Relaxed surfaces of CuAlTe2 (Pmc21)

Miller indices refer to the conventional cell with roughly a = 4.2 Å, b = 7.4 Å, c = 7.0 Å. A slab's termination, or an adsorbate's site, needn't be the most stable one. Unless it was free, the lattice is the bulk crystal's, which may come from another functional.

A (010) slab (4 Al, 4 Cu and 8 Te atoms), relaxed in r2SCAN+rVV10:
16
Lattice="4.2081 0 0 0 6.9943 0 0 0 26.6438" pbc="T T F"
Te 0 4.353 7.015
Cu 0 6.686 7.88
Te 2.104 0.948 8.384
Al 2.104 3.623 8.42
Al 2.104 0.053 10.854
Te 2.104 4.412 10.917
Cu 0 3.503 12.05
Te 0 0.946 12.182
Te 0 4.443 14.461
Cu 0 0.006 14.594
Te 2.104 0.915 15.727
Al 2.104 3.55 15.79
Al 2.104 0.126 18.224
Te 2.104 4.445 18.26
Cu 0 3.189 18.764
Te 0 0.856 19.629

A (010) slab (6 Al, 6 Cu and 12 Te atoms), relaxed in r2SCAN+rVV10 with the first 8 atoms held:
24
Lattice="4.2081 0 0 0 6.9943 0 0 0 33.9871" pbc="T T F"
Te 0 4.405 14.473
Cu 0 6.962 14.581
Te 2.104 0.877 15.716
Al 2.104 3.514 15.803
Al 2.104 0.016 18.184
Te 2.104 4.375 18.272
Cu 0 3.465 19.406
Te 0 0.907 19.514
Te 0 4.314 7.021
Cu 0 6.651 7.874
Te 2.104 0.91 8.379
Al 2.104 3.585 8.426
Al 2.104 0.016 10.849
Te 2.104 4.376 10.924
Cu 0 3.469 12.059
Te 0 0.911 12.176
Te 0 4.408 21.811
Cu 0 6.966 21.928
Te 2.104 0.879 23.063
Al 2.104 3.513 23.138
Al 2.104 0.088 25.561
Te 2.104 4.407 25.608
Cu 0 3.154 26.114
Te 0 0.817 26.966
